Relaxed structures from a DFT study of these cases:
- interstitial P in TiSi (Pnma)
- off-center P on Ti's site in TiSi (Pnma)
- P on Si's site in TiSi (Pnma)

They can include metastable forms and reference structures, such as a clean host or a free molecule. Learned potentials proposed many of the starting structures, and made any amorphous part.

A periodic cell (PSi96Ti96), relaxed in r2SCAN:
193
Lattice="0 -10.8938 9.9812 0 10.8938 9.9812 -13.0156 0 -9.9812" pbc="T T T"
Si -12.741 -2.729 -6.762
Ti -10.932 -0.917 -6.82
Si -12.74 0.908 -6.76
Si -9.528 0.908 -5.6
Ti -11.879 -2.733 -4.351
Ti -11.879 4.549 -4.351
Ti -11.88 0.908 -4.337
Si -10.063 -0.929 -4.232
Si -10.063 2.745 -4.232
Si -6.801 -0.905 -3.221
Ti -8.616 -2.73 -3.127
Ti -8.628 0.908 -3.112
Ti -10.922 -4.509 -1.861
Ti -4.397 -0.902 -1.863
Ti -10.922 6.325 -1.861
Si -12.732 -6.355 -1.781
Si -12.734 -2.728 -1.778
Si -6.22 -2.714 -1.775
Ti -10.913 -0.908 -1.837
Si -12.726 0.908 -1.773
Si -6.224 0.908 -1.771
Ti -10.913 2.723 -1.837
Si -12.734 4.544 -1.778
Si -12.732 8.17 -1.781
Si -9.55 -6.289 -0.724
Si -9.477 -2.716 -0.716
Si -9.479 0.908 -0.708
Si -2.965 0.908 -0.726
Si -9.477 4.531 -0.716
Ti -7.656 -4.535 -0.643
Ti -7.653 -0.906 -0.637
Ti -7.653 2.722 -0.637
Ti -11.885 -9.986 0.632
Ti -11.9 -6.331 0.641
Ti -11.876 -2.718 0.64
Ti -5.361 -2.723 0.635
Ti -11.87 0.908 0.645
Ti -5.362 0.908 0.637
Ti -11.876 4.534 0.64
Ti -5.361 4.539 0.635
Ti -11.9 8.147 0.641
Si -10.113 -8.124 0.719
Si -10.064 -4.516 0.74
Si -10.047 -0.907 0.733
Si -3.54 -0.906 0.718
Si -10.047 2.722 0.733
Si -3.54 2.721 0.718
Si -10.064 6.331 0.74
Si -6.79 -4.542 1.77
Si -6.791 -0.907 1.77
Si -0.291 -0.909 1.777
Si -6.791 2.723 1.77
Si -6.79 6.357 1.77
Ti -8.631 -6.351 1.854
Ti -8.613 -2.723 1.86
Ti -2.109 -2.722 1.853
Ti -8.613 0.908 1.86
Ti -2.114 0.908 1.853
Ti -8.613 4.539 1.86
Ti -8.631 8.166 1.854
Ti -10.914 -4.537 3.146
Ti -4.392 -4.534 3.127
Ti -10.902 -0.907 3.144
Ti -4.398 -0.908 3.131
Ti -10.902 2.723 3.144
Ti -4.398 2.724 3.131
Ti -4.392 6.349 3.127
Ti -10.914 6.353 3.146
Ti -10.932 -8.162 3.161
Si -12.741 -6.35 3.22
Si -6.216 -6.34 3.231
Si -12.726 -2.722 3.223
Si -6.22 -2.725 3.209
Si -12.723 0.908 3.221
Si -6.221 0.908 3.212
Si -12.726 4.537 3.223
Si -6.22 4.541 3.209
Si -6.216 8.156 3.231
Ti -7.669 -8.182 4.34
Si -9.48 -6.353 4.273
Si -2.969 -6.357 4.261
Ti -7.655 -4.538 4.349
Ti -1.148 -4.544 4.349
Si -9.472 -2.724 4.272
Si -2.966 -2.724 4.263
Ti -7.647 -0.911 4.348
Si -9.467 0.908 4.273
Si -2.969 0.908 4.262
Ti -7.647 2.727 4.348
Si -9.472 4.54 4.272
Si -2.966 4.539 4.263
Ti -7.655 6.354 4.349
Si -9.48 8.169 4.273
Ti -7.669 9.998 4.34
Ti -1.149 -0.907 4.353
Ti -1.149 2.723 4.353
Ti -5.358 -9.986 5.642
Ti -5.358 -6.361 5.633
Ti -11.866 -2.72 5.634
Ti -5.354 -2.731 5.615
Ti -11.863 0.908 5.632
Ti -5.362 0.908 5.617
Ti -11.866 4.536 5.634
Ti -5.354 4.546 5.615
Ti -5.358 8.177 5.633
Si -3.539 -8.173 5.703
Si -10.048 -4.54 5.716
Si -3.536 -4.544 5.703
Si -10.034 -0.909 5.716
Si -3.538 -0.907 5.709
Si -10.034 2.725 5.716
Si -3.538 2.723 5.709
Si -10.048 6.355 5.716
Si -3.536 6.359 5.703
Si -6.801 -8.174 6.76
Ti -2.109 -6.36 6.84
Si -6.786 -4.552 6.753
Si -0.291 -4.545 6.76
Ti -2.103 -2.727 6.832
Si -6.784 -0.927 6.754
Si -0.283 -0.913 6.765
Ti -8.601 0.908 6.848
Ti -2.091 0.908 6.824
Si -6.784 2.743 6.754
Si -0.283 2.728 6.765
Ti -2.103 4.543 6.832
Si -6.786 6.368 6.753
Si -0.291 6.361 6.76
Ti -2.109 8.176 6.84
Ti -8.616 -6.349 6.854
Ti -8.61 -2.737 6.856
Ti -8.61 4.553 6.856
Ti -4.397 -8.176 8.118
Ti -4.378 -4.565 8.115
Ti -10.908 -0.917 8.122
Ti -4.371 -0.896 8.131
Ti -10.908 2.733 8.122
Ti -4.371 2.712 8.131
Ti -4.378 6.38 8.115
Si -6.22 -6.364 8.206
Si -6.166 -2.767 8.182
Si -12.725 0.908 8.202
Si -6.215 0.908 8.163
Si -6.166 4.583 8.182
Si -2.949 -2.744 9.24
Si -9.523 0.908 9.246
Si -2.88 0.908 9.24
Si -2.949 4.56 9.24
Ti -1.141 -8.173 9.338
Si -2.96 -6.366 9.257
Ti -7.656 -4.544 9.338
Ti -1.139 -4.546 9.341
Si -9.55 -2.789 9.257
Ti -7.702 -1.138 9.292
Ti -1.112 -0.925 9.342
Ti -1.112 2.74 9.342
Ti -7.702 2.953 9.292
Ti -1.139 6.362 9.341
Si -2.96 8.181 9.257
Ti -1.141 9.989 9.338
P -7.352 0.908 10.316
Ti -5.341 -2.726 10.619
Ti -5.099 0.908 10.598
Ti -5.341 4.542 10.619
Si -3.532 -4.548 10.695
Si -10.113 -0.954 10.7
Si -3.456 -0.951 10.686
Si -3.456 2.766 10.686
Si -3.532 6.363 10.695
Si -0.291 -8.169 11.758
Ti -2.109 -6.357 11.834
Si -0.289 -4.534 11.761
Ti -2.094 -2.743 11.837
Si -6.786 -0.922 11.791
Si -0.278 -0.91 11.763
Ti -2.088 0.908 11.837
Si -6.786 2.737 11.791
Si -0.278 2.726 11.763
Ti -2.094 4.559 11.837
Si -0.289 6.35 11.761
Ti -8.875 0.908 11.996
Ti -4.396 -0.904 13.087
Ti -4.396 2.72 13.087
Si -6.212 0.908 13.234
Si -2.969 -2.721 14.242
Si -2.968 0.908 14.244
Ti -1.148 -4.535 14.331
Ti -1.145 -0.906 14.328
Ti -1.145 2.722 14.328
Si -3.539 -0.905 15.685
Si -0.286 -0.905 16.741
Si -0.286 2.721 16.741
Ti -2.109 0.908 16.822

A periodic cell (PSi96Ti96), relaxed in r2SCAN:
193
Lattice="0 -10.8938 9.9812 0 10.8938 9.9812 -13.0156 0 -9.9812" pbc="T T T"
Si -12.751 -2.742 -6.766
Ti -10.937 -0.97 -6.85
Si -12.719 0.908 -6.756
Si -9.744 0.908 -5.743
Ti -11.905 -2.759 -4.347
Si -10.103 -0.973 -4.264
Ti -11.885 0.908 -4.328
Si -10.103 2.789 -4.264
Ti -11.905 4.575 -4.347
Si -6.778 -0.958 -3.18
Ti -8.635 -2.753 -3.138
Ti -8.665 0.908 -3.136
Ti -4.399 -0.91 -1.863
Si -12.729 -6.368 -1.766
Ti -10.917 -4.552 -1.84
Si -12.736 -2.734 -1.771
Si -6.213 -2.745 -1.759
Ti -10.921 -0.916 -1.848
Si -12.734 0.908 -1.77
Si -6.229 0.908 -1.785
Ti -10.921 2.731 -1.848
Si -12.736 4.55 -1.771
Ti -10.917 6.368 -1.84
Si -12.729 8.183 -1.766
Si -9.471 -6.358 -0.71
Si -9.481 -2.725 -0.723
Si -9.484 0.908 -0.721
Si -2.971 0.908 -0.726
Si -9.481 4.541 -0.723
Ti -7.657 -4.541 -0.646
Ti -7.658 -0.912 -0.645
Ti -7.658 2.728 -0.645
Ti -11.868 -6.356 0.646
Ti -11.876 -2.719 0.639
Ti -5.353 -2.708 0.638
Ti -11.872 0.908 0.639
Ti -5.365 0.908 0.632
Ti -11.876 4.534 0.639
Ti -5.353 4.524 0.638
Ti -11.868 8.172 0.646
Ti -11.86 -9.986 0.652
Si -10.015 -8.172 0.75
Si -10.051 -4.531 0.725
Si -10.052 -0.906 0.724
Si -3.536 -0.902 0.719
Si -10.052 2.722 0.724
Si -3.536 2.718 0.719
Si -10.051 6.347 0.725
Si -6.785 -4.502 1.751
Si -6.795 -0.9 1.769
Si -0.288 -0.908 1.777
Si -6.795 2.716 1.769
Si -6.785 6.318 1.751
Ti -8.606 -6.315 1.875
Ti -8.62 -2.711 1.858
Ti -2.109 -2.72 1.851
Ti -8.621 0.908 1.857
Ti -2.106 0.908 1.854
Ti -8.62 4.527 1.858
Ti -8.606 8.131 1.875
Ti -10.937 -8.108 3.132
Ti -10.936 -4.492 3.128
Ti -4.36 -4.491 3.122
Ti -10.913 -0.9 3.137
Ti -4.391 -0.9 3.131
Ti -10.913 2.716 3.137
Ti -4.391 2.716 3.131
Ti -10.936 6.307 3.128
Ti -4.36 6.307 3.122
Si -12.751 -6.336 3.215
Si -6.129 -6.262 3.172
Si -12.746 -2.71 3.214
Si -6.215 -2.704 3.215
Si -12.737 0.908 3.218
Si -6.219 0.908 3.216
Si -12.746 4.526 3.214
Si -6.215 4.52 3.215
Si -6.129 8.077 3.172
Si -9.575 -6.259 4.266
Si -2.949 -6.332 4.27
Ti -7.658 -4.521 4.344
Si -9.483 -2.703 4.272
Si -2.949 -2.708 4.272
Si -9.478 0.908 4.272
Si -2.958 0.908 4.267
Si -9.483 4.518 4.272
Si -2.949 4.524 4.272
Ti -7.658 6.336 4.344
Si -9.575 8.074 4.266
Ti -7.656 -7.791 4.351
Ti -1.142 -4.542 4.353
Ti -7.653 -0.901 4.352
Ti -1.135 -0.904 4.353
Ti -7.653 2.717 4.352
Ti -1.135 2.72 4.353
Ti -7.656 9.607 4.351
P -7.575 -9.986 4.66
Ti -5.339 -9.986 5.619
Ti -5.35 -6.326 5.622
Ti -11.886 -2.702 5.629
Ti -5.356 -2.717 5.625
Ti -11.878 0.908 5.632
Ti -5.359 0.908 5.627
Ti -11.886 4.517 5.629
Ti -5.356 4.532 5.625
Ti -5.35 8.142 5.622
Si -3.536 -8.159 5.699
Si -10.076 -4.494 5.734
Si -3.529 -4.526 5.708
Si -10.052 -0.898 5.722
Si -3.533 -0.904 5.711
Si -10.052 2.714 5.722
Si -3.533 2.719 5.711
Si -10.076 6.309 5.734
Si -3.529 6.341 5.708
Si -6.778 -8.121 6.801
Ti -2.111 -6.359 6.847
Ti -8.635 -6.325 6.844
Si -0.296 -4.557 6.774
Si -6.793 -4.526 6.759
Ti -2.105 -2.725 6.845
Si -6.791 -0.905 6.76
Si -0.292 -0.916 6.772
Ti -2.104 0.908 6.842
Si -6.791 2.721 6.76
Si -0.292 2.732 6.772
Ti -2.105 4.541 6.845
Si -6.793 6.342 6.759
Si -0.296 6.373 6.774
Ti -2.111 8.174 6.847
Ti -8.617 -2.71 6.854
Ti -8.617 0.908 6.858
Ti -8.617 4.525 6.854
Ti -4.399 -8.168 8.118
Ti -4.391 -4.532 8.119
Ti -10.898 -0.899 8.144
Ti -4.396 -0.909 8.119
Ti -10.898 2.714 8.144
Ti -4.396 2.724 8.119
Ti -4.391 6.348 8.119
Si -6.213 -6.333 8.222
Si -6.219 -2.722 8.2
Si -12.725 0.908 8.22
Si -6.221 0.908 8.198
Si -6.219 4.538 8.2
Si -2.962 0.908 9.249
Ti -1.144 -8.177 9.345
Si -2.966 -6.361 9.254
Ti -7.657 -4.537 9.335
Ti -1.146 -4.549 9.339
Si -9.471 -2.72 9.271
Si -2.96 -2.727 9.251
Ti -7.638 -0.912 9.348
Ti -1.146 -0.909 9.34
Si -9.455 0.908 9.287
Ti -7.638 2.728 9.348
Ti -1.146 2.725 9.34
Si -2.96 4.543 9.251
Ti -1.146 6.365 9.339
Si -2.966 8.176 9.254
Ti -1.144 9.992 9.345
Ti -5.35 -2.745 10.598
Ti -5.371 0.908 10.592
Ti -5.35 4.561 10.598
Si -3.531 -4.547 10.69
Si -10.015 -0.906 10.731
Si -3.541 -0.91 10.684
Si -3.541 2.726 10.684
Si -3.531 6.363 10.69
Si -0.294 -4.533 11.748
Si -0.294 6.349 11.748
Si -0.288 -8.17 11.758
Ti -2.109 -6.359 11.833
Ti -2.112 -2.722 11.83
Si -6.773 -0.962 11.757
Si -0.292 -0.903 11.751
Ti -2.115 0.908 11.827
Si -0.292 2.718 11.751
Si -6.773 2.778 11.757
Ti -2.112 4.538 11.83
Ti -8.563 0.908 11.942
Ti -4.345 -0.955 13.099
Si -6.018 0.908 13.061
Ti -4.345 2.77 13.099
Si -2.941 0.908 14.247
Ti -1.142 -4.536 14.334
Si -2.949 -2.746 14.251
Ti -1.143 -0.909 14.336
Ti -1.143 2.725 14.336
Si -3.536 -0.92 15.68
Si -0.292 -0.899 16.754
Ti -2.12 0.908 16.827
Si -0.292 2.715 16.754

A periodic cell (PSi96Ti95), relaxed in r2SCAN:
192
Lattice="0 -10.8938 9.9812 0 10.8938 9.9812 -13.0156 0 -9.9812" pbc="T T T"
Si -12.732 -2.725 -6.77
Ti -10.919 -0.881 -6.833
Si -12.785 0.908 -6.74
Si -9.476 0.908 -5.577
Ti -11.878 -2.729 -4.349
Ti -11.875 0.908 -4.337
Ti -11.878 4.545 -4.349
Si -10.061 -0.929 -4.237
Si -10.061 2.745 -4.237
Si -6.793 -0.901 -3.211
Ti -8.612 -2.724 -3.139
Ti -8.63 0.908 -3.09
Ti -10.914 -4.516 -1.868
Ti -4.394 -0.907 -1.855
Ti -10.914 6.332 -1.868
Si -12.723 -6.351 -1.773
Si -12.742 -2.721 -1.773
Si -6.218 -2.719 -1.776
Ti -10.921 -0.905 -1.836
Si -12.741 0.908 -1.767
Si -6.214 0.908 -1.766
Ti -10.921 2.72 -1.836
Si -12.742 4.536 -1.773
Si -12.723 8.167 -1.773
Si -9.487 -6.318 -0.75
Si -9.475 -2.714 -0.725
Si -9.483 0.908 -0.701
Si -2.962 0.908 -0.721
Si -9.475 4.529 -0.725
Ti -7.649 -4.531 -0.642
Ti -7.651 -0.905 -0.637
Ti -7.651 2.721 -0.637
Ti -11.85 -6.368 0.638
Ti -11.875 -2.719 0.636
Ti -5.355 -2.716 0.637
Ti -11.873 0.908 0.645
Ti -5.357 0.908 0.643
Ti -11.875 4.534 0.636
Ti -5.355 4.531 0.637
Ti -11.85 8.183 0.638
Ti -11.853 -9.986 0.659
Si -9.95 -8.146 0.711
Si -10.059 -4.523 0.712
Si -10.049 -0.909 0.731
Si -3.535 -0.907 0.721
Si -10.049 2.724 0.731
Si -3.535 2.723 0.721
Si -10.059 6.339 0.712
Ti -8.605 -6.292 1.834
Si -6.773 -4.526 1.768
Si -6.79 -0.906 1.774
Si -0.28 -0.904 1.771
Si -6.79 2.722 1.774
Si -6.773 6.342 1.768
Ti -8.605 8.108 1.834
Ti -8.612 -2.725 1.851
Ti -2.107 -2.723 1.855
Ti -8.615 0.908 1.858
Ti -2.118 0.908 1.858
Ti -8.612 4.541 1.851
P -9.498 -9.986 2.124
Ti -10.919 -8.197 3.148
Ti -10.907 -4.537 3.132
Ti -4.397 -4.541 3.135
Ti -10.911 -0.909 3.138
Ti -4.395 -0.907 3.134
Ti -10.911 2.724 3.138
Ti -4.395 2.723 3.134
Ti -10.907 6.352 3.132
Ti -4.397 6.357 3.135
Si -12.732 -6.353 3.211
Si -6.224 -6.372 3.183
Si -12.731 -2.726 3.215
Si -6.218 -2.722 3.217
Si -12.733 0.908 3.22
Si -6.219 0.908 3.219
Si -12.731 4.542 3.215
Si -6.218 4.537 3.217
Si -6.224 8.187 3.183
Si -9.477 -6.361 4.251
Si -2.97 -6.361 4.264
Ti -7.649 -4.547 4.341
Ti -1.147 -4.542 4.348
Si -9.474 -2.725 4.265
Si -2.971 -2.728 4.268
Ti -7.653 -0.908 4.349
Si -9.479 0.908 4.266
Si -2.969 0.908 4.273
Ti -7.653 2.724 4.349
Si -9.474 4.54 4.265
Si -2.971 4.544 4.268
Ti -7.649 6.362 4.341
Si -9.477 8.177 4.251
Ti -7.649 -8.154 4.376
Ti -1.153 -0.921 4.356
Ti -1.153 2.737 4.356
Ti -7.649 9.97 4.376
Ti -5.36 -9.986 5.625
Ti -5.369 -6.365 5.617
Ti -11.87 -2.726 5.63
Ti -5.359 -2.729 5.626
Ti -11.87 0.908 5.63
Ti -5.36 0.908 5.631
Ti -11.87 4.542 5.63
Ti -5.359 4.544 5.626
Ti -5.369 8.181 5.617
Si -3.537 -8.173 5.712
Si -10.044 -4.544 5.703
Si -3.542 -4.547 5.71
Si -10.048 -0.911 5.713
Si -3.543 -0.91 5.713
Si -10.048 2.727 5.713
Si -3.543 2.726 5.713
Si -10.044 6.36 5.703
Si -3.542 6.362 5.71
Si -6.793 -8.177 6.77
Ti -8.612 -6.355 6.842
Ti -2.106 -6.358 6.845
Si -6.787 -4.545 6.757
Si -0.291 -4.54 6.763
Ti -8.609 -2.729 6.833
Ti -2.115 -2.727 6.846
Si -6.788 -0.909 6.759
Si -0.294 -0.908 6.768
Ti -8.615 0.908 6.821
Si -6.788 2.724 6.759
Si -0.294 2.724 6.768
Ti -8.609 4.545 6.833
Ti -2.115 4.542 6.846
Si -6.787 6.361 6.757
Si -0.291 6.356 6.763
Ti -2.106 8.174 6.845
Ti -2.117 0.908 6.851
Ti -4.394 -8.172 8.126
Ti -4.396 -4.544 8.125
Ti -10.903 -0.903 8.134
Ti -4.403 -0.906 8.126
Ti -10.903 2.719 8.134
Ti -4.403 2.722 8.126
Ti -4.396 6.36 8.125
Si -6.218 -6.359 8.206
Si -6.214 -2.734 8.2
Si -12.723 0.908 8.216
Si -6.236 0.908 8.221
Si -6.214 4.55 8.2
Si -9.487 -2.76 9.231
Si -9.435 0.908 9.234
Ti -1.14 -8.168 9.341
Si -2.964 -6.356 9.259
Ti -7.649 -4.547 9.339
Ti -1.149 -4.538 9.339
Si -2.973 -2.723 9.261
Ti -7.654 -0.955 9.306
Ti -1.154 -0.906 9.344
Si -2.977 0.908 9.265
Ti -1.154 2.722 9.344
Ti -7.654 2.77 9.306
Si -2.973 4.538 9.261
Ti -1.149 6.354 9.339
Si -2.964 8.172 9.259
Ti -1.14 9.984 9.341
Ti -5.363 -2.72 10.625
Ti -5.362 0.908 10.627
Ti -5.363 4.536 10.625
Si -3.541 -4.538 10.702
Si -9.95 -0.932 10.693
Si -3.549 -0.908 10.708
Si -3.549 2.723 10.708
Si -3.541 6.354 10.702
Si -0.282 -4.541 11.747
Si -0.282 6.357 11.747
Si -0.28 -8.175 11.752
Ti -2.107 -6.355 11.836
Ti -2.109 -2.723 11.834
Si -6.903 -0.866 11.756
Si -0.29 -0.907 11.758
Ti -2.115 0.908 11.837
Si -6.903 2.682 11.756
Si -0.29 2.723 11.758
Ti -2.109 4.539 11.834
Ti -4.396 -0.897 13.117
Ti -4.396 2.713 13.117
Si -6.264 0.908 13.197
Si -2.97 -2.718 14.245
Ti -1.147 -4.537 14.329
Ti -1.141 -0.911 14.336
Si -2.959 0.908 14.25
Ti -1.141 2.726 14.336
Si -3.537 -0.905 15.693
Si -0.279 -0.909 16.75
Si -0.279 2.724 16.75
Ti -2.101 0.908 16.83

A periodic cell (PSi95Ti96), relaxed in r2SCAN:
192
Lattice="0 -10.8938 9.9812 0 10.8938 9.9812 -13.0156 0 -9.9812" pbc="T T T"
Si -12.723 -2.718 -6.765
Ti -10.892 -0.877 -6.83
Si -12.75 0.908 -6.77
P -9.469 0.908 -5.708
Ti -11.872 -2.726 -4.351
Ti -11.843 0.908 -4.369
Ti -11.872 4.542 -4.351
Si -10.058 -0.928 -4.253
Si -10.058 2.744 -4.253
Si -6.796 -0.907 -3.223
Ti -8.625 0.908 -3.168
Ti -8.617 -2.724 -3.136
Ti -10.907 -4.541 -1.854
Ti -10.906 -0.907 -1.855
Ti -4.402 -0.907 -1.858
Ti -10.906 2.722 -1.855
Ti -10.907 6.357 -1.854
Si -12.73 -6.356 -1.772
Si -12.73 -2.724 -1.774
Si -6.222 -2.723 -1.775
Si -12.727 0.908 -1.777
Si -6.227 0.908 -1.778
Si -12.73 4.539 -1.774
Si -12.73 8.172 -1.772
Si -9.475 -6.356 -0.719
Si -9.476 -2.724 -0.723
Si -9.47 0.908 -0.73
Si -2.97 0.908 -0.723
Si -9.476 4.54 -0.723
Ti -7.653 -4.54 -0.64
Ti -7.653 -0.909 -0.643
Ti -7.653 2.725 -0.643
Ti -11.871 -9.986 0.644
Ti -11.869 -6.355 0.641
Ti -11.87 -2.723 0.64
Ti -5.364 -2.725 0.64
Ti -11.869 0.908 0.637
Ti -5.365 0.908 0.637
Ti -11.87 4.539 0.64
Ti -5.364 4.54 0.64
Ti -11.869 8.171 0.641
Si -10.047 -8.172 0.73
Si -10.048 -4.54 0.723
Si -10.046 -0.907 0.72
Si -3.541 -0.908 0.721
Si -10.046 2.723 0.72
Si -3.541 2.724 0.721
Si -10.048 6.355 0.723
Si -6.795 -4.541 1.775
Si -6.794 -0.908 1.772
Si -0.285 -0.91 1.771
Si -6.794 2.724 1.772
Si -6.795 6.357 1.775
Ti -8.618 -6.356 1.857
Ti -8.617 -2.723 1.855
Ti -2.108 -2.724 1.856
Ti -8.616 0.908 1.853
Ti -2.109 0.908 1.853
Ti -8.617 4.539 1.855
Ti -8.618 8.171 1.857
Ti -10.905 -4.542 3.136
Ti -4.402 -4.542 3.136
Ti -10.906 -0.908 3.135
Ti -4.4 -0.908 3.135
Ti -10.906 2.723 3.135
Ti -4.4 2.724 3.135
Ti -10.905 6.358 3.136
Ti -4.402 6.358 3.136
Ti -10.892 -8.202 3.152
Si -12.723 -6.36 3.216
Si -6.23 -6.361 3.22
Si -12.728 -2.724 3.217
Si -6.223 -2.725 3.218
Si -12.729 0.908 3.216
Si -6.223 0.908 3.216
Si -12.728 4.54 3.217
Si -6.223 4.54 3.218
Si -6.23 8.177 3.22
Ti -7.678 -8.201 4.346
Si -9.476 -6.357 4.269
Si -2.966 -6.353 4.27
Si -9.476 -2.724 4.27
Si -2.97 -2.724 4.268
Si -9.476 0.908 4.269
Si -2.968 0.908 4.267
Si -9.476 4.54 4.27
Si -2.97 4.54 4.268
Si -9.476 8.173 4.269
Ti -7.678 10.017 4.346
Ti -7.655 -4.542 4.351
Ti -1.143 -4.536 4.351
Ti -7.653 -0.908 4.35
Ti -1.146 -0.911 4.351
Ti -7.653 2.723 4.35
Ti -1.146 2.727 4.351
Ti -7.655 6.358 4.351
Ti -5.363 -9.986 5.628
Ti -5.363 -6.355 5.63
Ti -11.87 -2.722 5.632
Ti -5.363 -2.724 5.631
Ti -11.871 0.908 5.631
Ti -5.363 0.908 5.63
Ti -11.87 4.538 5.632
Ti -5.363 4.539 5.631
Ti -5.363 8.171 5.63
Si -3.54 -8.17 5.711
Si -10.049 -4.538 5.714
Si -3.54 -4.539 5.714
Si -10.048 -0.907 5.714
Si -3.541 -0.908 5.712
Si -10.048 2.723 5.714
Si -3.541 2.723 5.712
Si -10.049 6.354 5.714
Si -3.54 6.354 5.714
Si -6.796 -8.171 6.758
Ti -8.617 -6.354 6.845
Ti -2.109 -6.355 6.846
Si -6.794 -4.539 6.764
Si -0.286 -4.54 6.765
Ti -8.617 -2.723 6.848
Ti -2.108 -2.722 6.845
Si -6.794 -0.908 6.764
Si -0.281 -0.905 6.761
Ti -8.618 0.908 6.85
Ti -2.108 0.908 6.843
Si -6.794 2.723 6.764
Si -0.281 2.721 6.761
Ti -8.617 4.538 6.848
Ti -2.108 4.537 6.845
Si -6.794 6.354 6.764
Si -0.286 6.356 6.765
Ti -2.109 8.171 6.846
Ti -4.402 -8.172 8.123
Ti -4.4 -4.539 8.126
Ti -10.906 -0.906 8.13
Ti -4.399 -0.907 8.125
Ti -10.906 2.721 8.13
Ti -4.399 2.723 8.125
Ti -4.4 6.354 8.126
Si -6.222 -6.355 8.206
Si -6.222 -2.723 8.209
Si -12.73 0.908 8.209
Si -6.222 0.908 8.207
Si -6.222 4.538 8.209
Ti -1.146 -8.171 9.341
Si -2.969 -6.355 9.259
Ti -7.653 -4.538 9.341
Ti -1.145 -4.54 9.342
Si -9.475 -2.722 9.262
Si -2.968 -2.723 9.259
Ti -7.653 -0.907 9.342
Ti -1.143 -0.907 9.339
Si -9.474 0.908 9.268
Si -2.967 0.908 9.257
Ti -7.653 2.723 9.342
Ti -1.143 2.723 9.339
Si -2.968 4.539 9.259
Ti -1.145 6.355 9.342
Si -2.969 8.17 9.259
Ti -1.146 9.987 9.341
Ti -5.364 -2.721 10.624
Ti -5.364 0.908 10.619
Ti -5.364 4.536 10.624
Si -3.541 -4.538 10.704
Si -10.047 -0.906 10.711
Si -3.539 -0.907 10.703
Si -3.539 2.723 10.703
Si -3.541 6.354 10.704
Si -0.285 -8.168 11.752
Ti -2.108 -6.354 11.837
Si -0.284 -4.54 11.755
Ti -2.108 -2.723 11.836
Si -6.8 -0.904 11.755
Si -0.285 -0.908 11.753
Ti -2.108 0.908 11.835
Si -6.8 2.719 11.755
Si -0.285 2.723 11.753
Ti -2.108 4.539 11.836
Si -0.284 6.356 11.755
Ti -8.63 0.908 11.871
Ti -4.398 -0.912 13.116
Ti -4.398 2.728 13.116
Si -6.205 0.908 13.193
Si -2.967 0.908 14.249
Ti -1.143 -4.542 14.332
Si -2.966 -2.725 14.251
Ti -1.144 -0.908 14.331
Ti -1.144 2.724 14.331
Si -3.54 -0.908 15.693
Si -0.286 -0.907 16.745
Si -0.286 2.723 16.745
Ti -2.109 0.908 16.827
